Relaxed point defects in LiNb3O8 (P21/c)

Each is one defect in a periodic cell, named by the atoms that it adds and removes. Nearby atoms may have rearranged, and its site needn't be the most stable one. Unless it was free, the lattice is the bulk crystal's, which may come from another functional.

One O vacancy (Li8Nb24O63, charge +2), loosely relaxed in r2SCAN:
95
Lattice="7.4916 -5.0249 0.0025 7.4916 5.0249 0.0025 2.9267 0 14.6363" pbc="T T T"
O 2.431 -0.502 0.622
O 9.96 -0.49 0.595
O 6.172 -2.134 0.667
O 6.188 2.919 0.719
Nb 5.251 1.253 1.043
Nb 12.747 1.256 1.023
Li 8.918 -3.804 1.147
Li 8.995 1.258 1.134
O 7.116 0.413 1.411
O 3.556 2.122 1.413
O 11.034 2.122 1.42
O 14.543 0.392 1.556
O 4.731 -0.358 2.241
O 8.553 -2.051 2.268
Nb 6.916 -1.205 2.321
O 12.215 -0.353 2.316
O 8.55 3.011 2.337
Nb 10.541 -1.318 2.409
Nb 6.859 3.722 2.396
Nb 3.059 -1.328 2.466
O 5.723 -2.82 3.08
O 2.104 0.332 3.201
O 9.611 0.335 3.157
O 5.83 2.112 3.181
O 10.576 -2.176 4.126
O 10.609 2.799 4.139
O 6.798 -0.472 4.166
O 14.338 -0.401 4.382
Nb 13.367 1.315 4.689
Nb 9.67 -3.796 4.846
Nb 9.878 1.023 4.88
Nb 5.776 1.145 4.887
O 7.878 -2.995 5.045
O 8.04 1.918 5.016
O 4.097 0.392 5.058
O 11.74 0.393 5.126
O 9.145 -0.479 5.856
O 5.701 2.816 5.876
O 9.052 4.679 5.917
O 5.648 -2.356 5.986
Nb 7.624 3.426 6.05
Li 11.353 -1.364 6.228
Li 3.786 -1.321 6.22
Nb 7.417 -1.304 6.284
O 6.502 0.308 6.635
O 10.251 -2.998 6.699
O 10.199 2.046 6.722
O 7.68 -2.045 7.939
O 7.641 3.07 7.857
O 3.885 -0.358 8.011
O 11.413 -0.339 7.992
Nb 10.48 -3.754 8.395
Nb 10.511 1.282 8.406
Li 6.636 1.31 8.522
O 8.751 -4.597 8.747
O 12.282 -2.836 8.737
O 8.775 0.412 8.741
Li 14.166 1.419 8.848
O 12.291 2.193 8.766
O 9.943 -2.107 9.593
O 6.307 -0.443 9.605
O 13.775 -0.409 9.576
O 9.916 2.913 9.584
Nb 12.118 -1.22 9.733
Nb 4.625 -1.193 9.75
Nb 8.299 -1.136 9.809
Nb 8.262 3.865 9.767
O 7.26 2.19 10.434
O 7.29 -2.81 10.496
O 3.559 0.424 10.454
O 11.046 0.41 10.455
O 15.819 -0.324 11.45
O 12.068 -2.1 11.493
O 8.352 -0.315 11.493
O 12.052 2.927 11.492
Nb 7.334 1.362 12.124
Nb 10.995 -3.731 12.227
Nb 10.988 1.298 12.219
Nb 14.839 1.341 12.162
O 13.18 0.394 12.348
O 9.314 2.072 12.342
O 9.326 -2.957 12.354
O 5.694 0.387 12.355
O 6.85 -2.124 13.215
O 14.345 -2.109 13.185
O 3.331 -0.331 13.206
O 10.824 -0.333 13.2
Li 8.951 -1.204 13.393
Li 8.969 3.806 13.393
Nb 12.615 -1.242 13.539
Nb 5.13 -1.24 13.565
O 11.734 -2.874 13.946
O 11.723 2.151 13.943
O 7.95 0.509 14.032
O 15.467 0.464 14.023

One O vacancy (Li8Nb24O63), loosely relaxed in r2SCAN:
95
Lattice="7.4916 -5.0249 0.0025 7.4916 5.0249 0.0025 2.9267 0 14.6363" pbc="T T T"
O 2.474 -0.508 0.605
O 9.954 -0.496 0.601
O 6.189 -2.134 0.677
O 6.167 2.852 0.662
Nb 5.287 1.207 1.07
Nb 12.818 1.253 1.065
Li 8.979 -3.814 1.186
Li 8.955 1.199 1.18
O 7.088 0.322 1.442
O 14.613 0.312 1.391
O 3.571 2.099 1.446
O 11.087 2.099 1.455
O 8.597 -2.068 2.293
O 4.731 -0.413 2.284
O 12.244 -0.394 2.26
O 8.607 2.92 2.259
Nb 6.933 3.7 2.341
Nb 6.919 -1.309 2.438
Nb 10.578 -1.32 2.441
Nb 3.073 -1.365 2.484
O 5.916 -2.982 3.115
O 5.855 2.084 3.137
O 2.081 0.31 3.179
O 9.605 0.321 3.171
O 10.648 -2.171 4.149
O 14.339 -0.492 4.12
O 6.815 -0.444 4.196
O 10.646 2.827 4.178
Nb 9.656 -3.776 4.811
Nb 9.661 1.15 4.872
Nb 13.314 1.126 4.892
Nb 5.768 1.233 4.902
O 7.974 -2.899 5.022
O 4.113 0.421 5.045
O 7.978 2.122 4.998
O 11.625 0.389 5.096
O 9.118 -0.414 5.879
O 5.593 2.85 5.882
O 9.076 4.722 5.921
O 5.663 -2.335 5.995
Li 3.782 -1.317 6.149
Nb 7.444 3.761 6.104
Li 11.25 -1.299 6.16
Nb 7.386 -1.288 6.265
O 6.513 0.357 6.63
O 10.251 -2.985 6.711
O 10.211 2.042 6.729
O 7.667 -2.016 7.945
O 7.544 3.162 7.906
O 3.886 -0.359 8.002
O 11.401 -0.344 8.002
Nb 10.496 -3.742 8.38
Nb 10.496 1.278 8.395
Li 6.651 1.336 8.476
O 8.766 -4.569 8.774
O 12.287 -2.834 8.762
O 8.762 0.426 8.754
Li 14.174 1.428 8.801
O 12.285 2.187 8.775
O 9.94 -2.096 9.593
O 6.289 -0.437 9.608
O 13.741 -0.377 9.646
O 9.909 2.925 9.573
Nb 4.613 -1.196 9.743
Nb 8.238 3.853 9.716
Nb 8.283 -1.152 9.8
Nb 12.101 -1.21 9.75
O 7.294 -2.814 10.504
O 3.56 0.421 10.463
O 11.029 0.414 10.472
O 7.272 2.19 10.468
O 15.799 -0.329 11.438
O 12.055 -2.103 11.505
O 8.34 -0.317 11.483
O 12.045 2.921 11.49
Nb 10.996 -3.746 12.237
Nb 10.993 1.298 12.239
Nb 14.851 1.296 12.167
Nb 7.341 1.35 12.151
O 9.334 -2.958 12.356
O 5.689 0.388 12.36
O 13.167 0.395 12.371
O 9.32 2.071 12.356
O 6.851 -2.127 13.198
O 14.336 -2.107 13.191
O 3.332 -0.349 13.199
O 10.814 -0.341 13.209
Li 8.945 -1.221 13.444
Li 8.953 3.799 13.436
Nb 5.153 -1.253 13.568
Nb 12.607 -1.251 13.564
O 11.735 -2.889 13.961
O 7.947 0.489 14.029
O 15.467 0.491 14.028
O 11.73 2.143 13.955

One O vacancy (Li8Nb24O63, charge +1, atomic moments summing to 0.7 μB), loosely relaxed in r2SCAN:
95
Lattice="7.4916 -5.0249 0.0025 7.4916 5.0249 0.0025 2.9267 0 14.6363" pbc="T T T"
O 2.454 -0.505 0.615
O 9.953 -0.494 0.602
O 6.188 -2.131 0.676
O 6.171 2.891 0.69
Nb 12.792 1.258 1.038
Nb 5.27 1.238 1.06
Li 8.957 -3.809 1.176
Li 8.971 1.235 1.163
O 7.106 0.373 1.425
O 3.557 2.111 1.432
O 11.07 2.113 1.442
O 14.578 0.35 1.467
O 8.574 -2.064 2.293
O 4.733 -0.383 2.265
O 12.228 -0.366 2.291
O 8.584 2.956 2.291
Nb 10.566 -1.313 2.421
Nb 6.926 -1.242 2.386
Nb 6.907 3.709 2.38
Nb 3.073 -1.344 2.476
O 5.821 -2.893 3.112
O 2.088 0.32 3.19
O 9.599 0.328 3.161
O 5.843 2.102 3.154
O 10.617 -2.164 4.142
O 6.804 -0.447 4.182
O 14.342 -0.443 4.211
O 10.631 2.818 4.163
Nb 9.654 -3.768 4.816
Nb 13.318 1.206 4.774
Nb 9.743 1.095 4.874
Nb 5.764 1.204 4.904
O 7.916 -2.954 5.032
O 7.999 2.043 5.016
O 4.1 0.413 5.052
O 11.658 0.386 5.102
O 9.116 -0.445 5.863
O 5.638 2.844 5.878
O 9.057 4.724 5.929
O 5.646 -2.348 5.979
Nb 7.545 3.601 6.123
Li 3.78 -1.318 6.163
Li 11.288 -1.322 6.177
Nb 7.384 -1.299 6.27
O 6.498 0.333 6.634
O 10.244 -2.989 6.704
O 10.211 2.041 6.728
O 7.666 -2.03 7.939
O 7.606 3.08 7.908
O 3.881 -0.361 8.007
O 11.407 -0.346 7.997
Nb 10.482 -3.749 8.382
Nb 10.509 1.278 8.4
Li 6.637 1.308 8.5
O 8.772 0.416 8.749
O 8.756 -4.591 8.767
O 12.281 -2.843 8.751
Li 14.173 1.419 8.822
O 12.292 2.187 8.773
O 9.939 -2.106 9.591
O 6.297 -0.441 9.607
O 13.765 -0.405 9.609
O 9.918 2.913 9.589
Nb 4.618 -1.196 9.745
Nb 12.113 -1.221 9.74
Nb 8.291 -1.144 9.801
Nb 8.26 3.856 9.761
O 7.292 -2.817 10.499
O 3.556 0.418 10.461
O 11.043 0.408 10.463
O 7.265 2.189 10.465
O 12.062 -2.104 11.499
O 8.345 -0.319 11.486
O 15.814 -0.328 11.456
O 12.052 2.923 11.492
Nb 7.34 1.352 12.146
Nb 10.995 -3.741 12.232
Nb 10.994 1.298 12.226
Nb 14.843 1.324 12.167
O 9.331 -2.958 12.356
O 5.691 0.385 12.36
O 13.176 0.392 12.358
O 9.32 2.069 12.351
O 6.854 -2.125 13.21
O 14.339 -2.11 13.194
O 3.333 -0.341 13.205
O 10.822 -0.337 13.203
Li 8.949 -1.215 13.428
Li 8.964 3.796 13.431
Nb 5.141 -1.246 13.569
Nb 12.61 -1.248 13.553
O 11.729 2.146 13.947
O 11.734 -2.882 13.954
O 7.953 0.498 14.036
O 15.464 0.477 14.026

One interstitial Li atom (Li9Nb24O64, charge -1), relaxed in r2SCAN:
97
Lattice="7.4916 -5.0249 0.0025 7.4916 5.0249 0.0025 2.9267 0 14.6363" pbc="T T T"
O 2.433 -0.502 0.592
O 9.944 -0.507 0.575
O 6.171 -2.12 0.683
O 6.213 2.916 0.659
Nb 5.363 1.256 0.974
Nb 12.796 1.257 1.078
Li 8.955 -3.792 1.184
Li 8.963 1.24 1.173
O 7.115 0.365 1.433
O 14.593 0.359 1.479
O 3.646 2.109 1.468
O 11.075 2.089 1.462
O 4.712 -0.338 2.234
O 8.551 -2.049 2.26
O 12.24 -0.387 2.266
O 8.548 2.977 2.312
Nb 3.01 -1.328 2.432
Nb 6.882 -1.27 2.423
Nb 10.508 -1.248 2.426
Nb 6.858 3.751 2.443
O 5.832 -2.886 3.154
O 2.202 0.368 3.228
O 9.628 0.36 3.212
Li 3.959 1.257 3.159
O 5.803 2.1 3.174
O 10.57 -2.203 4.104
O 6.862 -0.388 4.186
O 14.342 -0.373 4.2
O 10.624 2.881 4.177
Nb 9.678 1.279 4.88
Nb 13.277 1.272 4.933
Nb 9.613 -3.796 4.964
O 4.177 0.542 5.003
Nb 5.9 1.262 5.019
O 7.923 -2.878 5.054
O 11.627 0.451 5.056
O 7.936 2.145 5.064
O 5.594 -2.124 5.888
O 9.123 -0.368 5.888
O 5.596 2.92 5.92
O 9.149 4.614 5.911
Li 3.752 -1.269 6.115
Li 11.223 -1.263 6.119
Nb 7.446 -1.247 6.247
Nb 7.4 3.805 6.271
O 10.26 -2.992 6.742
O 6.523 0.381 6.704
O 14.023 0.419 6.667
O 10.264 2.019 6.74
O 7.671 -2.038 7.912
O 7.659 3.001 7.918
O 3.912 -0.399 7.987
O 11.403 -0.399 7.994
Nb 10.506 -3.8 8.424
Nb 10.484 1.226 8.412
Li 14.171 1.279 8.536
Li 6.696 1.271 8.557
O 8.792 -4.655 8.756
O 12.322 -2.89 8.755
O 8.787 0.363 8.755
O 12.316 2.133 8.757
O 9.967 -2.147 9.593
O 6.295 -0.47 9.597
O 13.791 -0.461 9.6
O 9.96 2.879 9.591
Nb 4.634 -1.263 9.708
Nb 12.125 -1.251 9.706
Nb 8.266 -1.258 9.783
Nb 8.27 3.79 9.792
O 3.571 0.387 10.443
O 7.291 2.148 10.448
O 7.291 -2.879 10.471
O 11.066 0.384 10.453
O 8.32 -0.358 11.441
O 12.063 -2.129 11.48
O 15.811 -0.362 11.462
O 12.055 2.899 11.487
Nb 7.347 1.286 12.146
Nb 11 -3.756 12.217
Nb 10.995 1.27 12.213
Nb 14.847 1.296 12.185
O 9.33 -2.969 12.339
O 5.666 0.367 12.346
O 9.325 2.055 12.332
O 13.169 0.366 12.353
O 6.825 -2.12 13.169
O 14.325 -2.139 13.169
O 3.305 -0.363 13.178
O 10.802 -0.366 13.177
Li 8.945 -1.25 13.417
Li 8.941 3.805 13.415
Nb 5.114 -1.265 13.546
Nb 12.612 -1.269 13.53
O 11.722 -2.909 13.938
O 11.722 2.115 13.941
O 7.959 0.456 13.974
O 15.446 0.502 14.034

One interstitial Li atom (Li9Nb24O64, atomic moments summing to 0.9 μB), loosely relaxed in r2SCAN:
97
Lattice="7.4916 -5.0249 0.0025 7.4916 5.0249 0.0025 2.9267 0 14.6363" pbc="T T T"
O 2.429 -0.502 0.592
O 9.938 -0.507 0.576
O 6.172 -2.125 0.682
O 6.21 2.913 0.658
Nb 5.361 1.258 0.964
Nb 12.796 1.255 1.069
Li 8.937 -3.793 1.175
Li 8.949 1.24 1.162
O 7.103 0.362 1.426
O 14.585 0.355 1.474
O 3.643 2.115 1.468
O 11.068 2.088 1.451
O 4.704 -0.338 2.234
O 8.549 -2.045 2.26
O 12.235 -0.386 2.271
O 8.546 2.979 2.31
Nb 3.02 -1.342 2.435
Nb 6.882 -1.272 2.423
Nb 10.516 -1.254 2.432
Nb 6.862 3.75 2.447
O 5.83 -2.888 3.153
O 2.19 0.368 3.225
O 9.601 0.362 3.199
Li 3.954 1.252 3.154
O 5.807 2.095 3.176
O 10.574 -2.211 4.095
O 6.866 -0.388 4.186
O 14.345 -0.373 4.199
O 10.616 2.866 4.17
Nb 9.663 1.254 4.872
Nb 13.27 1.266 4.926
Nb 9.591 -3.815 4.955
O 4.176 0.538 5.003
Nb 5.894 1.254 5.008
O 7.926 -2.877 5.05
O 11.62 0.447 5.055
O 7.947 2.145 5.071
O 5.601 -2.131 5.889
O 9.127 -0.375 5.888
O 5.607 2.908 5.923
O 9.152 4.61 5.908
Li 3.759 -1.276 6.119
Li 11.232 -1.267 6.126
Nb 7.443 -1.251 6.259
Nb 7.395 3.799 6.281
O 10.252 -2.996 6.731
O 6.527 0.377 6.699
O 14.022 0.416 6.662
O 10.26 2.016 6.735
O 7.678 -2.037 7.919
O 7.666 3.005 7.927
O 3.908 -0.392 7.993
O 11.397 -0.394 8.001
Nb 10.512 -3.792 8.412
Nb 10.489 1.232 8.403
Li 14.163 1.284 8.535
Li 6.693 1.276 8.559
O 8.79 -4.647 8.758
O 12.314 -2.88 8.756
O 8.783 0.369 8.76
O 12.308 2.143 8.758
O 9.959 -2.147 9.597
O 6.3 -0.468 9.602
O 13.796 -0.458 9.605
O 9.951 2.881 9.594
Nb 4.637 -1.257 9.718
Nb 12.129 -1.243 9.717
Nb 8.278 -1.235 9.79
Nb 8.284 3.816 9.796
O 3.566 0.389 10.443
O 7.295 -2.871 10.475
O 11.063 0.386 10.454
O 7.292 2.158 10.453
O 12.067 -2.128 11.484
O 8.335 -0.353 11.453
O 15.827 -0.357 11.474
O 12.059 2.899 11.489
Nb 7.34 1.297 12.139
Nb 10.997 -3.754 12.212
Nb 10.993 1.271 12.212
Nb 14.84 1.307 12.18
O 9.331 -2.969 12.338
O 5.672 0.368 12.34
O 13.176 0.365 12.349
O 9.327 2.054 12.328
O 6.833 -2.126 13.176
O 14.336 -2.147 13.182
O 3.317 -0.359 13.181
O 10.815 -0.364 13.182
Li 8.958 -1.249 13.421
Li 8.954 3.804 13.416
Nb 12.615 -1.273 13.538
Nb 5.114 -1.265 13.553
O 11.725 -2.905 13.938
O 11.724 2.119 13.941
O 7.966 0.456 13.967
O 15.453 0.499 14.029

One interstitial Li atom (Li17Nb48O128, charge +1), loosely relaxed in r2SCAN:
193
Lattice="7.4916 -10.0498 0.0025 7.4916 10.0498 0.0025 2.9267 0 14.6363" pbc="T T T"
Li 11.944 -1.271 0.249
O 10.011 -0.548 0.541
O 9.967 -5.498 0.605
O 2.484 -0.482 0.597
O 9.968 4.54 0.608
O 6.201 -7.12 0.664
O 6.175 -2.13 0.684
O 6.182 2.896 0.693
O 6.146 7.912 0.666
Nb 5.283 -3.765 1.067
Nb 5.294 1.26 1.066
Nb 12.81 1.321 1.081
Nb 5.302 6.218 1.102
Li 8.967 -3.79 1.189
Li 1.47 1.229 1.183
Li 8.99 1.23 1.18
Li 8.964 6.258 1.188
O 7.097 -4.651 1.44
O 11.116 -2.844 1.441
O 7.095 0.356 1.43
O 14.58 0.364 1.444
O 7.104 5.372 1.449
O 3.568 -2.896 1.451
O 3.574 2.131 1.453
O 11.071 2.142 1.454
O 12.201 -0.409 2.195
O 8.582 -7.062 2.278
O 4.753 -5.407 2.283
O 8.586 -2.041 2.278
O 4.746 -0.388 2.276
O 8.594 2.969 2.288
O 4.738 4.628 2.302
O 8.578 8.012 2.27
Nb 6.914 -6.27 2.423
Nb 6.893 -1.267 2.413
Nb 14.392 -1.276 2.402
Nb 6.921 3.731 2.433
Nb 10.544 -6.353 2.485
Nb 3.066 -1.312 2.476
Nb 10.564 3.72 2.488
Nb 10.506 -1.313 2.562
O 13.347 2.121 3.132
O 9.591 -4.66 3.165
O 5.853 -2.904 3.153
O 13.355 -2.916 3.157
O 2.093 0.359 3.159
O 9.581 0.373 3.151
O 5.864 2.112 3.155
O 9.586 5.38 3.165
O 6.867 -5.416 4.18
O 3.122 -2.156 4.159
O 10.636 -2.168 4.204
O 6.858 -0.398 4.172
O 14.335 -0.398 4.164
O 3.12 2.868 4.169
O 10.631 2.871 4.169
O 6.862 4.628 4.181
Nb 9.638 -3.869 4.878
Nb 5.806 -3.78 4.914
Nb 2.145 1.191 4.851
Nb 5.802 1.234 4.921
Nb 9.643 1.211 4.865
Nb 13.298 1.234 4.906
Nb 9.642 6.223 4.855
Nb 5.803 6.261 4.915
O 7.964 -7.923 5.043
O 4.126 0.469 5.047
O 11.624 0.461 5.02
O 7.977 2.132 5.048
O 11.624 5.499 5.048
O 7.97 7.153 5.049
O 11.62 -4.564 5.06
O 7.982 -2.9 5.052
O 9.137 -5.43 5.885
O 5.626 -2.155 5.893
O 13.107 -2.159 5.896
O 1.638 -0.386 5.869
O 9.146 -0.38 5.863
O 5.624 2.865 5.893
O 13.102 2.868 5.884
O 9.143 4.641 5.874
Li 11.249 -6.321 6.146
Li 3.751 -1.283 6.137
Li 11.242 3.75 6.14
Li 11.244 -1.285 6.152
Nb 7.4 -6.297 6.266
Nb 7.428 -1.262 6.257
Nb 14.905 -1.263 6.258
Nb 7.422 3.773 6.263
O 6.533 -4.651 6.642
O 6.541 0.377 6.637
O 14.012 0.376 6.631
O 6.532 5.405 6.643
O 10.231 -8.029 6.728
O 10.231 -3.003 6.737
O 10.246 2.022 6.717
O 10.236 7.055 6.725
O 7.664 -7.057 7.929
O 7.685 -2.021 7.918
O 7.688 3.008 7.922
O 7.67 8.031 7.923
O 11.384 -5.399 8.003
O 3.885 -0.376 8.006
O 11.379 -0.367 8.011
O 11.382 4.658 8.005
Nb 10.489 -3.767 8.397
Nb 3.001 1.259 8.388
Nb 10.487 1.271 8.395
Nb 10.492 6.298 8.391
Li 6.672 -3.733 8.508
Li 6.678 1.291 8.505
Li 14.153 1.283 8.512
Li 6.67 6.317 8.51
O 4.806 2.158 8.746
O 8.774 -4.643 8.778
O 4.799 -2.86 8.755
O 12.293 -2.863 8.759
O 8.775 0.391 8.765
O 16.26 0.394 8.78
O 12.29 2.163 8.76
O 8.774 5.425 8.774
O 9.943 -7.152 9.605
O 6.297 -5.487 9.601
O 9.941 -2.122 9.599
O 6.299 -0.465 9.594
O 13.778 -0.465 9.602
O 9.941 2.906 9.599
O 6.297 4.567 9.59
O 9.937 7.932 9.601
Nb 12.118 -6.261 9.718
Nb 4.622 -1.231 9.735
Nb 12.101 -1.232 9.723
Nb 12.109 3.803 9.721
Nb 8.272 -6.22 9.799
Nb 8.27 -1.186 9.796
Nb 15.759 -1.185 9.792
Nb 8.272 3.852 9.803
O 11.055 -4.632 10.458
O 7.297 -2.861 10.476
O 14.773 -2.849 10.503
O 3.572 0.403 10.466
O 11.046 0.405 10.469
O 7.296 2.174 10.474
O 14.785 2.156 10.504
O 11.056 5.426 10.471
O 8.336 -5.381 11.487
O 4.579 -2.115 11.491
O 12.036 -2.114 11.496
O 15.834 -0.36 11.494
O 8.334 -0.338 11.475
O 4.585 2.919 11.485
O 12.066 2.925 11.494
O 8.316 4.696 11.486
Nb 10.991 -3.777 12.218
Nb 7.361 -3.703 12.16
Nb 3.536 1.304 12.217
Nb 7.36 1.336 12.159
Nb 11.006 1.324 12.204
Nb 14.844 1.31 12.178
Nb 11.019 6.299 12.234
Nb 7.345 6.371 12.185
O 13.163 0.396 12.35
O 9.334 2.084 12.347
O 9.336 -8.017 12.381
O 13.166 -4.62 12.37
O 9.327 -2.98 12.35
O 5.702 0.395 12.353
O 13.183 5.412 12.372
O 9.339 7.072 12.366
O 10.82 -5.395 13.2
O 6.872 -2.118 13.184
O 14.312 -2.101 13.222
Li 16.634 -1.185 13.219
O 3.374 -0.333 13.197
O 10.768 -0.317 13.202
O 6.862 2.915 13.19
O 14.357 2.883 13.221
O 10.835 4.677 13.219
Li 8.954 -6.244 13.436
Li 8.927 -1.223 13.445
Nb 12.492 -1.252 13.516
Li 8.96 3.812 13.456
Nb 12.64 -6.267 13.579
Nb 5.157 -1.246 13.57
Nb 12.639 3.776 13.582
O 11.756 -7.903 13.956
O 7.956 -4.531 14.042
O 11.687 -2.907 13.956
O 7.961 0.508 14.035
O 11.74 2.141 13.953
O 11.747 7.176 13.956
O 15.459 0.433 14.084
O 7.947 5.516 14.053

One interstitial Nb atom (Li8Nb25O64, charge +3), loosely relaxed in r2SCAN:
97
Lattice="7.4916 -5.0249 0.0025 7.4916 5.0249 0.0025 2.9267 0 14.6363" pbc="T T T"
O 9.967 -0.539 0.605
O 2.382 -0.383 0.595
O 6.256 3.017 0.677
O 6.186 -2.118 0.764
Nb 5.438 1.332 1.013
Nb 12.679 1.315 1.197
Nb 9.155 -3.55 1.29
Li 8.969 1.278 1.255
O 3.636 2 1.446
O 10.991 2.218 1.397
O 7.237 -4.563 1.509
O 7.133 0.389 1.467
O 4.737 -0.331 2.257
O 12.294 -0.343 2.289
O 8.446 -2.035 2.448
O 8.58 3.069 2.353
Nb 10.494 -1.289 2.49
Nb 6.746 -1.184 2.489
Nb 3.07 -1.276 2.556
Nb 6.88 3.775 2.575
O 2.084 0.459 3.114
O 5.773 -2.873 3.199
O 9.643 0.44 3.188
O 5.878 2.155 3.155
O 10.612 -2.166 4.15
O 6.825 -0.339 4.236
O 14.379 -0.304 4.237
O 10.646 2.917 4.194
Nb 9.628 1.208 4.897
Nb 9.631 -3.751 4.968
O 4.122 0.489 5.034
Nb 5.78 1.287 4.967
Nb 13.267 1.283 5.004
O 7.97 -2.841 5.107
O 11.615 0.492 5.099
O 7.978 2.194 5.066
O 5.606 -2.103 5.945
O 9.121 -0.366 5.9
O 5.621 2.931 5.908
O 9.15 4.666 5.869
Li 3.753 -1.252 6.163
Li 11.263 -1.231 6.174
Nb 7.394 -1.197 6.304
Nb 7.428 3.793 6.3
O 10.271 -2.969 6.739
O 6.513 0.445 6.68
O 14.037 0.41 6.687
O 10.262 2.047 6.758
O 7.687 -1.998 7.955
O 3.948 -0.368 8.033
O 11.434 -0.37 8.043
O 7.7 3.02 7.956
Nb 10.557 -3.764 8.411
Nb 10.54 1.279 8.407
Li 14.21 1.286 8.544
Li 6.691 1.312 8.559
O 8.833 -4.63 8.786
O 12.332 -2.865 8.808
O 8.828 0.401 8.791
O 12.361 2.152 8.787
O 9.99 -2.141 9.629
O 13.832 -0.455 9.641
O 9.998 2.898 9.62
Nb 4.685 -1.259 9.741
Nb 12.161 -1.204 9.742
O 6.336 -0.452 9.654
Nb 8.338 -1.191 9.763
Nb 8.328 3.837 9.786
O 7.372 -2.855 10.532
O 3.581 0.391 10.465
O 11.118 0.404 10.504
O 7.339 2.164 10.497
O 8.389 -0.374 11.495
O 15.852 -0.347 11.499
O 12.131 2.925 11.549
O 12.133 -2.107 11.568
Nb 7.405 1.224 12.113
Nb 11.117 -3.759 12.153
Nb 11.035 1.298 12.238
Nb 15.023 1.371 12.202
O 9.363 2.062 12.331
O 9.449 -2.969 12.41
O 5.7 0.38 12.367
O 13.292 0.436 12.435
Li 8.592 3.654 13.103
O 14.359 -2.17 13.206
O 3.419 -0.34 13.175
O 10.899 -0.349 13.208
O 6.946 -2.11 13.252
Li 9.079 -1.22 13.541
Nb 12.757 -1.131 13.485
Nb 5.217 -1.313 13.554
O 8.045 0.521 14.025
O 11.762 2.148 13.992
O 11.806 -2.913 14.103
O 15.613 0.481 14.141
Li 9.857 4.611 14.591

One interstitial Nb atom (Li8Nb25O64, charge +1), loosely relaxed in r2SCAN:
97
Lattice="7.4916 -5.0249 0.0025 7.4916 5.0249 0.0025 2.9267 0 14.6363" pbc="T T T"
O 6.187 -2.073 0.638
O 2.506 -0.463 0.559
O 9.998 -0.533 0.552
O 6.116 2.851 0.71
Li 9.453 1.268 0.816
Nb 5.129 1.25 1.03
Nb 12.854 1.237 0.979
Li 8.971 -3.813 1.182
O 7.115 -4.585 1.37
O 3.488 2.144 1.418
O 11.11 2.147 1.4
O 7.056 0.425 1.528
O 12.237 -0.317 2.23
O 8.612 3.036 2.168
O 8.56 -2.007 2.3
O 4.733 -0.366 2.261
Nb 6.834 -1.39 2.387
Nb 3.078 -1.341 2.444
Nb 6.696 3.803 2.407
Nb 10.531 -1.26 2.501
O 9.592 0.397 2.999
O 5.829 -2.904 3.143
O 2.072 0.339 3.143
Nb 7.797 1.47 3.149
O 5.731 2.109 3.251
O 10.605 -2.188 4.149
O 6.853 -0.297 4.131
O 10.621 2.854 4.139
O 14.334 -0.384 4.199
Nb 9.595 -3.838 4.812
Nb 13.3 1.228 4.939
O 7.924 -2.881 5.031
O 11.659 0.388 5.026
Nb 9.769 1.18 4.984
O 4.027 0.387 5.068
Nb 5.644 1.253 5.094
O 7.91 2.185 5.069
O 9.086 -0.418 5.806
O 5.588 -2.124 5.854
O 9.101 4.646 5.887
O 5.539 2.902 5.977
Li 3.686 -1.28 6.161
Li 11.187 -1.298 6.192
Nb 7.379 -1.284 6.264
Nb 7.4 3.807 6.291
O 10.208 -3.002 6.706
O 6.488 0.37 6.673
O 13.994 0.419 6.67
O 10.238 2.055 6.773
O 7.662 -2.026 7.909
O 7.663 2.993 7.92
O 3.879 -0.373 7.994
O 11.365 -0.373 8.005
Nb 10.477 -3.764 8.372
Nb 10.492 1.267 8.443
Li 6.686 1.295 8.554
Li 14.149 1.301 8.554
O 8.754 -4.635 8.742
O 12.282 -2.866 8.736
O 8.762 0.381 8.748
O 12.292 2.175 8.749
O 9.928 -2.137 9.585
O 13.779 -0.456 9.598
O 6.302 -0.447 9.599
O 9.932 2.899 9.62
Nb 4.627 -1.218 9.721
Nb 12.11 -1.237 9.707
Nb 8.277 -1.185 9.799
Nb 8.273 3.851 9.786
O 7.27 -2.855 10.436
O 3.549 0.399 10.441
O 7.276 2.167 10.444
O 11.048 0.4 10.455
O 12.044 -2.117 11.473
O 8.35 -0.347 11.48
O 15.821 -0.341 11.471
O 12.057 2.911 11.467
Nb 7.344 1.33 12.12
Nb 14.811 1.336 12.128
Nb 10.972 -3.738 12.192
Nb 10.995 1.291 12.216
O 9.307 -2.955 12.318
O 5.678 0.386 12.313
O 13.168 0.375 12.336
O 9.318 2.056 12.336
O 6.838 -2.124 13.164
O 14.346 -2.136 13.167
O 3.32 -0.346 13.172
O 10.823 -0.333 13.206
Li 8.931 3.803 13.347
Li 8.943 -1.202 13.374
Nb 12.61 -1.281 13.526
Nb 5.129 -1.205 13.53
O 11.717 -2.901 13.923
O 11.744 2.161 13.911
O 7.931 0.477 14.01
O 15.449 0.481 13.978
